Relaxed structures from a DFT study of N at the asymmetric 52.2° grain boundary (3 -4 0)/(2 -11 10) (Σ75) in CsCl-type RuAl

They can include metastable forms and reference structures, such as a clean host or a free molecule. Learned potentials proposed many of the starting structures, and made any amorphous part.

A form of the boundary (Al155N8Ru155), relaxed in r2SCAN:
318
Lattice="8.9491 0 0.0026 -2.983 14.9152 -0.0047 1.9313 -1.0884 31.7731" pbc="T T T"
Ru -1.492 7.458 0
Ru 1.488 7.458 0.004
Al -0.005 5.363 0.258
Al 2.981 5.363 0.253
Al 5.969 5.361 0.252
Ru 1.484 3.276 0.579
Ru 4.471 3.282 0.582
Ru 7.457 3.277 0.585
Al -0.009 1.189 0.895
Al 2.982 1.195 0.906
Al 5.961 1.194 0.897
Ru -1.492 14.018 1.194
Ru 1.491 14.016 1.192
Ru 4.466 14.016 1.192
Al -0.003 11.932 1.496
Al 2.986 11.931 1.507
Al 5.97 11.935 1.507
Ru -1.49 9.848 1.837
Ru 1.496 9.85 1.83
Ru 4.486 9.85 1.832
Al -0.001 7.759 2.093
Al 3.004 7.759 2.088
Al 5.971 7.759 2.093
Ru 1.498 5.667 2.337
Ru 4.482 5.657 2.335
Ru 7.456 5.663 2.345
Al -0.007 3.576 2.676
Al 2.963 3.571 2.667
Al 5.967 3.576 2.677
Ru 1.47 1.484 2.985
Ru 4.471 1.496 2.997
Ru 7.436 1.482 2.993
Al 0.003 14.321 3.276
Al 2.963 14.313 3.287
Al 5.942 14.313 3.275
Ru -1.49 12.223 3.594
Ru 1.48 12.217 3.583
Ru 4.482 12.225 3.595
Al 3.02 10.153 3.95
Al -0.006 10.158 3.958
Al 5.982 10.153 3.97
Ru 1.518 8.088 4.156
Ru 4.504 8.054 4.189
Ru 7.469 8.077 4.184
Al 5.976 5.947 4.406
Al 0.015 5.96 4.38
Al 3.006 5.954 4.387
Ru 4.445 3.875 4.743
Ru 1.472 3.87 4.776
Ru 7.448 3.868 4.774
Al -0.045 1.796 5.076
Al 2.955 1.821 5.071
Al 5.926 1.824 5.121
Ru -1.527 14.639 5.338
Ru 1.468 14.647 5.401
Ru 4.427 14.636 5.386
Al 2.946 12.502 5.575
Al 6.014 12.497 5.643
Al -0.018 12.552 5.642
Ru 4.521 10.426 6.114
Ru 1.484 10.456 6.08
Al 0.057 8.373 6.23
Al 3.035 8.374 6.242
Ru -1.412 10.473 6.192
Al 6.019 8.374 6.3
Ru 1.544 6.281 6.448
Ru 4.524 6.233 6.514
Ru 7.509 6.266 6.46
Al 0.004 4.245 6.81
Al 2.934 4.196 6.831
Al 5.925 4.183 6.771
Al 8.913 -0.115 7.3
Al 2.881 0.161 7.269
Ru 1.36 2.171 7.304
Ru 4.342 2.231 7.326
Ru 7.419 2.216 7.337
Al 5.905 0.174 7.413
Ru 4.369 12.811 7.615
Ru 1.449 12.877 7.773
Ru -1.339 12.926 7.901
Al 2.938 10.777 8.115
Al 6.018 10.764 8.241
Al 3.044 6.393 8.402
Al 6.089 6.413 8.421
Al 0.125 6.524 8.374
Ru 7.586 8.54 8.386
Ru 1.621 8.596 8.431
Ru 0.106 10.77 8.419
N 8.845 1.576 8.517
Ru 4.583 8.502 8.541
N 0.141 12.493 9.287
Ru 1.145 0.453 9.575
Ru 5.117 1.615 9.644
N 3.099 9.297 9.601
Al 5.649 13.271 9.58
Ru 3.025 13.819 9.6
Al 2.686 2.527 9.664
N 7.293 10.324 9.694
Al 0.555 14.496 9.676
Ru 0.06 3.1 9.769
Ru 4.103 4.596 9.83
Al 7.466 0.944 9.876
Al 6.529 3.735 10.035
Ru 7.758 5.973 10.337
Al 1.465 5.209 10.378
Ru 2.864 7.405 10.588
Al 0.323 7.988 10.725
Al 5.267 6.66 10.774
Ru 6.764 8.676 10.817
Ru 1.909 10.07 10.935
Al 4.441 9.42 11.11
Ru 5.997 11.388 11.15
Al -0.502 10.746 11.185
Ru 1.028 12.76 11.315
Al 3.531 12.158 11.427
Al -1.441 13.599 11.582
Ru 3.025 0.783 11.736
Ru 5.038 14.251 11.697
Al 5.487 0.05 11.801
Al 0.523 1.464 11.903
Al 4.509 2.847 11.95
Ru 6.994 2.144 11.995
Ru 2.019 3.509 12.056
Al 8.46 4.23 12.226
Ru 5.949 4.882 12.375
Al 3.442 5.591 12.452
Ru 0.956 6.331 12.577
Al 7.395 7.01 12.727
Ru 4.894 7.721 12.912
Al 2.402 8.43 12.943
Ru -0.069 9.094 12.993
Al 6.426 9.794 13.185
Ru 3.937 10.501 13.244
Al 1.463 11.183 13.332
Ru -1.016 11.885 13.396
Al 5.471 12.557 13.545
Ru 2.973 13.27 13.627
Al 0.509 13.966 13.636
Ru 1.012 -0.234 13.822
Al 7.454 0.454 13.928
Ru 4.964 1.166 13.984
Al 2.484 1.859 14.036
Ru 8.953 2.546 14.15
Al 6.466 3.228 14.284
Ru 3.972 3.916 14.317
Al 1.491 4.611 14.412
Ru 7.947 5.314 14.562
Al 5.456 5.984 14.694
Ru 2.954 6.712 14.782
Al 0.455 7.415 14.892
Ru 6.919 8.103 15.034
Al 4.422 8.83 15.174
Ru 1.937 9.501 15.207
Al -0.54 10.195 15.312
Ru 5.931 10.89 15.443
Al 3.442 11.575 15.525
Ru 0.954 12.284 15.586
Al -1.512 12.959 15.69
Ru 4.946 13.665 15.825
Ru 2.961 0.154 15.948
Al 2.462 14.367 15.881
Al 9.419 0.86 16.082
Ru 6.953 1.535 16.187
Al 4.465 2.244 16.248
Ru 1.975 2.929 16.329
Al 8.447 3.623 16.461
Ru 5.969 4.318 16.565
Al 3.485 4.988 16.598
Ru 0.988 5.715 16.738
Al 7.451 6.404 16.88
Ru 4.952 7.107 16.991
Al 2.451 7.835 17.078
Ru -0.04 8.505 17.21
Al 6.415 9.208 17.36
Ru 3.935 9.903 17.455
Al 1.441 10.591 17.488
Ru -1.047 11.273 17.622
Al 5.422 11.96 17.736
Ru 2.943 12.652 17.788
Al 0.453 13.364 17.844
Ru 6.895 14.053 17.951
Al 7.397 -0.147 18.136
Ru 4.934 0.549 18.145
Al 2.436 1.262 18.227
Ru 8.923 1.933 18.376
Al 6.444 2.636 18.44
Ru 3.969 3.317 18.529
Al 1.48 4.024 18.587
Ru 7.976 4.725 18.779
Al 5.505 5.389 18.829
Ru 3.013 6.098 18.86
Al 0.511 6.809 19.045
Ru 6.95 7.488 19.196
Al 4.465 8.228 19.32
Ru 1.958 8.937 19.397
Al -0.553 9.589 19.546
Ru 5.888 10.31 19.716
Al 3.397 10.971 19.823
Ru 0.913 11.675 19.777
Al 7.383 12.355 19.869
Ru 4.882 13.036 20.036
Al 2.419 13.769 19.971
Ru 2.869 -0.432 20.076
Al 9.347 0.22 20.19
Al 4.376 1.66 20.345
Ru 6.879 1.059 20.458
Ru 1.909 2.43 20.623
Al 8.408 3.073 20.587
Al 3.466 4.399 20.662
Ru 5.997 3.749 20.837
Ru 1.142 5.143 20.955
Al 7.583 5.83 21.047
Al 2.64 7.159 20.999
Ru 5.043 6.414 21.185
Ru 0.148 7.845 21.435
Al 6.441 8.609 21.394
Al 1.377 10.084 21.738
Ru 3.804 9.222 21.943
Al 0.441 12.874 21.896
Ru 7.847 10.719 22.003
Al 7.352 -0.678 22.096
N 0.614 3.494 22.078
Al 5.22 11.291 22.109
Ru 2.789 12.203 22.128
Ru 4.881 0 22.172
Al 2.258 0.548 22.192
N 4.808 4.522 22.171
Ru 6.761 13.366 22.198
N 7.766 1.326 22.485
Ru 3.323 5.316 23.232
Ru 6.286 5.223 23.341
N -0.938 12.243 23.256
Ru 7.801 3.049 23.353
Ru 0.32 5.279 23.386
Al 7.781 7.294 23.398
Al 1.818 7.406 23.352
Al 4.863 7.426 23.37
Al 1.889 3.055 23.531
Al 4.968 3.042 23.658
Ru 9.245 0.892 23.871
Ru 6.457 0.941 23.999
Ru 3.537 1.008 24.157
Ru 0.487 11.602 24.436
Ru 3.565 11.587 24.446
Al 2.001 13.645 24.359
Ru 6.547 11.647 24.468
Al 5.026 13.658 24.503
Al -1.006 13.933 24.472
Al 4.973 9.623 24.941
Al 1.982 9.636 25.001
Al 7.902 9.573 24.962
Ru 6.362 7.538 25.324
Ru 0.398 7.553 25.312
Ru 3.383 7.585 25.258
Al 1.888 5.444 25.472
Al 4.872 5.444 25.53
Al 7.85 5.446 25.542
Ru 9.319 3.346 25.58
Ru 3.386 3.393 25.658
Ru 6.422 3.363 25.692
Al 1.893 1.322 26.129
Al 7.925 1.267 26.13
Al 4.961 1.317 26.197
Ru 3.48 -0.817 26.387
Ru 6.438 -0.828 26.371
Ru 9.434 -0.82 26.434
Al 1.981 11.994 26.651
Al 4.952 11.998 26.701
Al 7.951 12.023 26.696
Ru 3.462 9.944 27.029
Ru 6.434 9.949 26.996
Ru 0.458 9.951 26.998
Al 1.931 7.872 27.366
Al 4.901 7.865 27.385
Al 7.892 7.859 27.392
Ru 0.438 5.742 27.589
Ru 6.388 5.731 27.616
Ru 3.403 5.765 27.583
Al 1.925 3.666 27.803
Al 4.887 3.666 27.823
Al 7.912 3.661 27.815
Ru 3.424 1.594 28.178
Ru 6.427 1.601 28.189
Ru 9.397 1.596 28.178
Al 1.965 -0.494 28.497
Al 4.944 -0.495 28.485
Al 7.904 -0.502 28.497
Ru 0.471 12.336 28.779
Ru 3.436 12.323 28.776
Ru 6.437 12.335 28.787
Al 1.939 10.243 29.095
Al 4.943 10.247 29.105
Al 7.913 10.243 29.096
Ru 0.451 8.155 29.427
Ru 3.424 8.162 29.437
Ru 6.409 8.152 29.435
Al 1.935 6.06 29.679
Al 4.903 6.06 29.684
Al 7.907 6.06 29.679
Ru 3.421 3.969 29.94
Ru 6.41 3.969 29.942
Ru 9.396 3.971 29.936
Al 1.937 1.883 30.265
Al 4.92 1.888 30.265
Al 7.909 1.887 30.276
Ru 3.441 -0.197 30.58
Ru 6.415 -0.197 30.581
Ru 9.398 -0.199 30.579
Al 1.946 12.624 30.875
Al 4.924 12.624 30.866
Al 7.916 12.63 30.877
Ru 0.449 10.541 31.187
Ru 3.435 10.537 31.19
Ru 6.423 10.542 31.194
Al 1.938 8.458 31.52
Al 4.926 8.456 31.519
Al 7.911 8.456 31.514
Ru 6.418 6.361 31.768

A form of the boundary (Al155N8Ru155), relaxed in r2SCAN:
318
Lattice="8.9491 0 0.0065 -2.983 14.9152 -0.0049 2.1903 -0.7964 31.7812" pbc="T T T"
Ru -1.492 7.458 0
Ru 1.491 7.459 0.002
Al 0 5.368 0.27
Al 2.983 5.365 0.261
Al 5.968 5.365 0.258
Ru 1.485 3.279 0.588
Ru 4.474 3.285 0.596
Ru 7.461 3.283 0.593
Al -0.012 1.188 0.896
Al 2.986 1.198 0.909
Al 5.963 1.198 0.897
Ru -1.488 14.016 1.194
Ru 1.49 14.022 1.187
Ru 4.46 14.014 1.184
Al 0.009 11.926 1.482
Al 2.968 11.927 1.489
Al 5.967 11.935 1.5
Ru -1.486 9.847 1.824
Ru 1.497 9.84 1.826
Ru 4.477 9.848 1.82
Al 0.003 7.755 2.102
Al 3.003 7.756 2.1
Al 5.973 7.762 2.105
Ru 1.508 5.662 2.346
Ru 4.486 5.661 2.341
Ru 7.454 5.664 2.352
Al -0.001 3.58 2.692
Al 2.976 3.571 2.68
Al 5.961 3.583 2.693
Ru 1.475 1.487 2.981
Ru 4.478 1.498 2.993
Ru 7.43 1.499 2.994
Al 5.928 14.328 3.243
Al 0.016 14.326 3.28
Al 2.953 14.319 3.282
Ru -1.469 12.224 3.573
Ru 1.479 12.227 3.589
Ru 4.444 12.223 3.569
Al 2.993 10.15 3.943
Al 5.976 10.15 3.908
Al 0.011 10.151 3.95
Ru 1.522 8.067 4.177
Ru 4.498 8.064 4.214
Ru 7.48 8.08 4.203
Al 0.021 5.949 4.367
Al 3.04 5.954 4.397
Al 5.958 5.95 4.414
Ru 1.499 3.869 4.786
Ru 4.453 3.866 4.778
Ru 7.441 3.867 4.794
Al -0.033 1.813 5.072
Al 2.966 1.805 5.059
Al 5.915 1.825 5.147
Ru -1.526 14.653 5.312
Al 5.961 12.665 5.449
Ru 1.465 14.646 5.42
Ru 4.406 14.668 5.376
Al 2.908 12.537 5.642
Al 0.021 12.533 5.667
Ru 4.535 10.421 6.071
Ru -1.512 10.456 6.112
Ru 1.519 10.452 6.069
Al 6.01 8.305 6.324
Al 0.082 8.368 6.272
Al 3.059 8.372 6.321
Ru 7.518 6.233 6.438
Ru 1.559 6.261 6.426
Ru 4.528 6.2 6.564
Al 5.909 4.135 6.839
Al 0.027 4.221 6.806
Al 2.963 4.193 6.889
N 5.982 11.53 7.063
Al 8.902 -0.065 7.296
Al 2.845 0.041 7.277
Ru 4.322 2.146 7.331
Ru 1.417 2.167 7.286
Ru 7.458 2.208 7.349
Al 5.914 0.093 7.454
Ru 4.449 12.754 7.608
Ru -1.494 12.86 7.787
Ru 1.394 12.8 8.055
Al 0.104 10.607 8.159
Al 3.027 10.659 8.22
Al 6.132 6.361 8.431
Al 0.158 6.464 8.355
Al 3.031 6.506 8.424
Ru 7.62 8.453 8.422
N 8.927 1.614 8.532
Ru 1.645 8.57 8.454
Ru 4.65 8.519 8.614
Ru 5.983 10.664 8.761
Al 3.755 -0.138 9.629
Ru 1.276 0.5 9.556
Ru 5.288 1.824 9.633
N -1.212 10.202 9.554
Al 5.73 13.303 9.62
Al 2.8 2.644 9.679
Ru 0.193 3.207 9.735
N 2.307 12.051 9.744
Ru 3.191 13.906 9.655
Ru 4.248 4.76 9.773
Al 7.596 1.092 9.908
Al 6.681 3.908 10.079
Al 1.585 5.356 10.415
Ru 7.879 6.14 10.406
Ru 2.983 7.52 10.648
Al 0.514 8.12 10.708
Al 5.387 6.858 10.767
Ru 2.081 10.267 10.763
Ru 6.918 8.868 10.85
Al 4.507 9.565 11.01
Al -0.382 10.882 11.189
Ru 1.166 12.884 11.222
Ru 6.09 11.566 11.321
Al 3.714 12.293 11.463
Al -1.294 13.719 11.556
Ru 3.153 0.904 11.733
Ru 5.179 14.414 11.699
Al 5.623 0.229 11.787
Al 0.664 1.606 11.893
Al 4.641 2.995 11.945
Ru 7.13 2.302 12.014
Ru 2.153 3.642 12.055
Al 8.599 4.363 12.242
Ru 6.08 5.049 12.38
Al 3.575 5.731 12.446
Ru 1.072 6.461 12.605
Al 7.519 7.171 12.76
Ru 5.019 7.883 12.921
Al 2.541 8.58 12.918
Ru 0.087 9.231 12.975
Al 6.572 9.93 13.216
Ru 4.075 10.631 13.256
Al 1.601 11.314 13.295
Ru -0.861 12.036 13.383
Al 5.602 12.735 13.591
Ru 3.093 13.415 13.622
Al 0.637 14.123 13.649
Ru 1.149 -0.079 13.818
Al 7.586 0.596 13.939
Ru 5.104 1.312 13.976
Al 2.624 2.001 14.043
Ru 9.085 2.686 14.163
Al 6.595 3.384 14.296
Ru 4.107 4.061 14.311
Al 1.628 4.744 14.417
Ru 8.076 5.457 14.579
Al 5.585 6.134 14.703
Ru 3.081 6.859 14.772
Al 0.59 7.57 14.895
Ru 7.06 8.249 15.049
Al 4.557 8.97 15.192
Ru 2.079 9.65 15.196
Al -0.398 10.344 15.304
Ru 6.067 11.035 15.449
Al 3.583 11.728 15.531
Ru 1.1 12.426 15.577
Al -1.379 13.11 15.686
Ru 5.075 13.824 15.829
Ru 3.105 0.289 15.95
Al 2.598 14.514 15.885
Al 9.558 1.003 16.094
Ru 7.08 1.687 16.203
Al 4.597 2.385 16.248
Ru 2.113 3.079 16.33
Al 8.578 3.769 16.475
Ru 6.101 4.463 16.583
Al 3.622 5.143 16.587
Ru 1.12 5.864 16.731
Al 7.589 6.544 16.885
Ru 5.099 7.255 17.008
Al 2.595 7.979 17.076
Ru 0.103 8.656 17.201
Al 6.552 9.369 17.362
Ru 4.072 10.052 17.468
Al 1.584 10.729 17.484
Ru -0.905 11.427 17.616
Al 5.555 12.113 17.737
Ru 3.075 12.801 17.803
Al 0.593 13.517 17.84
Ru 7.03 14.192 17.961
Al 7.543 -0.01 18.131
Ru 5.086 0.698 18.157
Al 2.578 1.378 18.189
Ru 9.041 2.077 18.397
Al 6.578 2.799 18.485
Ru 4.104 3.482 18.523
Al 1.608 4.183 18.564
Ru 8.092 4.882 18.804
Al 5.639 5.533 18.861
Ru 3.161 6.23 18.858
Al 0.66 6.942 19.02
Ru 7.107 7.652 19.175
Al 4.605 8.382 19.333
Ru 2.1 9.064 19.4
Al -0.419 9.75 19.538
Ru 6.027 10.471 19.724
Al 3.538 11.118 19.835
Ru 1.05 11.811 19.765
Al 7.516 12.507 19.886
Ru 5.027 13.209 20.047
Al 2.556 13.884 19.992
Ru 3.001 -0.301 20.08
Al 9.474 0.394 20.224
Al 4.465 1.82 20.316
Ru 2.09 2.547 20.458
Ru 7.014 1.229 20.557
Al 8.561 3.231 20.59
Al 3.673 4.548 20.77
Ru 1.262 5.245 20.929
Ru 6.098 3.846 21.017
Al 2.792 7.255 21.013
Al 7.666 5.993 21.071
Ru 5.197 6.593 21.131
Ru 0.3 7.973 21.374
Al 6.594 8.757 21.365
Al 1.498 10.205 21.7
Al 0.584 13.021 21.872
N 5.872 2.062 22.036
Ru 3.931 9.353 22.007
Ru 7.986 10.906 22.045
Ru 4.989 0.207 22.125
Al 5.38 11.47 22.101
Ru 2.892 12.289 22.146
Al 2.45 0.81 22.159
N 9.391 3.911 22.226
Ru 6.903 13.613 22.223
Al 4.425 14.251 22.15
Ru 2.196 3.449 23.018
Ru 3.53 5.594 23.166
N -0.748 12.499 23.248
Ru 6.534 5.543 23.325
Al 2.048 7.752 23.348
Ru 0.56 5.66 23.357
Al 5.149 7.607 23.355
Al 8.022 7.649 23.425
Al 5.153 3.454 23.56
Al 8.076 3.506 23.621
Ru 6.786 1.313 23.725
Ru 9.673 1.253 23.993
Ru 3.731 1.359 24.171
Al 2.266 14.02 24.326
Ru 0.722 11.905 24.431
Ru 3.858 11.967 24.449
Ru 6.762 11.946 24.494
Al 5.335 14.072 24.502
Al -0.722 14.178 24.484
N 2.198 2.584 24.717
Al 5.216 9.92 24.891
Al 2.27 9.978 24.94
Al 8.153 9.892 24.973
Ru 3.651 7.913 25.215
Ru 0.661 7.88 25.342
Ru 6.621 7.852 25.354
Al 5.121 5.741 25.459
Al 8.097 5.745 25.507
Al 2.17 5.809 25.455
Ru 3.644 3.692 25.709
Ru 6.66 3.661 25.711
Ru 9.691 3.657 25.668
Al 5.271 1.576 26.137
Al 8.159 1.58 26.112
Al 2.219 1.448 26.33
Ru 3.774 -0.555 26.403
Ru 6.715 -0.533 26.36
Ru 9.706 -0.54 26.467
Al 2.264 12.288 26.633
Al -0.737 12.3 26.701
Al 5.214 12.308 26.72
Ru 0.738 10.246 26.985
Ru 3.727 10.247 27.001
Ru 6.681 10.244 26.994
Al 2.221 8.163 27.366
Al 5.14 8.16 27.382
Al 8.159 8.164 27.412
Ru 0.699 6.033 27.576
Ru 3.682 6.049 27.565
Ru 6.657 6.046 27.602
Al 5.186 3.963 27.836
Al 8.168 3.962 27.829
Al 2.203 3.963 27.871
Ru 3.736 1.89 28.21
Ru 6.701 1.886 28.191
Ru 9.649 1.889 28.206
Al 2.251 -0.215 28.536
Al 5.226 -0.206 28.497
Al 8.164 -0.213 28.5
Ru 0.749 12.614 28.785
Ru 3.702 12.615 28.786
Ru 6.705 12.626 28.798
Al 2.219 10.53 29.087
Al 5.203 10.542 29.1
Al 8.18 10.533 29.087
Ru 0.725 8.449 29.428
Ru 3.694 8.452 29.438
Ru 6.672 8.451 29.433
Al 2.207 6.351 29.674
Al 5.176 6.357 29.68
Al 8.177 6.358 29.677
Ru 3.702 4.265 29.959
Ru 6.683 4.273 29.953
Ru 9.666 4.266 29.956
Al 2.213 2.178 30.279
Al 5.212 2.186 30.291
Al 8.17 2.187 30.297
Ru 3.72 0.099 30.595
Ru 6.69 0.091 30.593
Ru 9.668 0.097 30.585
Al 2.217 12.915 30.882
Al 5.193 12.915 30.871
Al 8.191 12.925 30.883
Ru 0.719 10.83 31.186
Ru 3.705 10.828 31.184
Ru 6.694 10.834 31.191
Al 2.211 8.748 31.522
Al 5.197 8.748 31.518
Al 8.18 8.745 31.51
Ru 6.689 6.654 31.777
